Crystal record: YCu3Zn2 (Cmmm)

YCu3Zn2 was derived from YCu3Al2 (Cmmm; itself a constructed crystal) by replacing Al by Zn.

r2SCAN: meta-GGA DFT (our DFT code), gave the structure
HSE06: hybrid DFT (our DFT code), relaxed for itself

Computing times, on virtual CPUs of a shared AMD EPYC server
Method | k-points | One run
r2SCAN (our DFT code) | 8×8×9 | 79 s on 1 CPU
SCAN (VASP) | 8×8×9 | not given
HSE06 (our DFT code) | 7×7×7 | 56 s on 4 CPUs
One run is the wall time to compute the 6-atom cell from scratch, at fixed geometry with those k-points, plus any analysis of its bands, orbitals and charges, which differs between methods.

The plasma energy is the unscreened one, from the bands' slopes on the Fermi surface, which was sampled on a fine grid of its own, and not on the k-mesh. It is not the plasmon's energy, which is shifted by transitions between bands. Among metals that have been measured, Drude fits to optical data mostly come within 10% of such values for simple and noble metals. They are up to about 40% lower for transition metals and their compounds, and lower still for strongly correlated ones. The mean over directions is a root mean square. The resistivity is only the part that phonons cause in a perfect, ordered crystal, by the Boltzmann equation with harmonic phonons and no thermal expansion. In tests, half of 74 compounds measured 1.1 to 2 times r2SCAN's value, or 1.2 to 2.1 times PBEsol's, in part from their defects. A quarter measured more, carbides often several times as much, and a few about a third less than was computed. The mean over directions is the inverse of the mean conductivity, and is near a polycrystal's value. HSE06 tends to make a metal's bands too wide and its moments too large, so a GGA is often nearer to measurement.

The crystal is orthorhombic, Cmmm (No. 65), with a = 5.095 Å, b = 8.720 Å, c = 4.125 Å. Its sites are Zn 4f (1/4, 1/4, 1/2); Cu 2c (0, 1/2, 1/2), 4i (0, 0.337, 0); Y 2a (0, 0, 0).

At 0 K, r2SCAN finds no imaginary vibration in a supercell of 72 atoms.

Property | Method and value
Formation energy (eV/atom) | r2SCAN gives −0.299, HSE06 gives −0.282
Volume per atom (Å³) | r2SCAN gives 15.27, HSE06 gives 15.89
Resistivity from phonons at 300 K (mean over directions), in μΩ cm | r2SCAN gives 14.4
Drude plasma energy (mean over directions), in eV | r2SCAN gives 5.92

It has no band gap in r2SCAN. It has none in HSE06 either.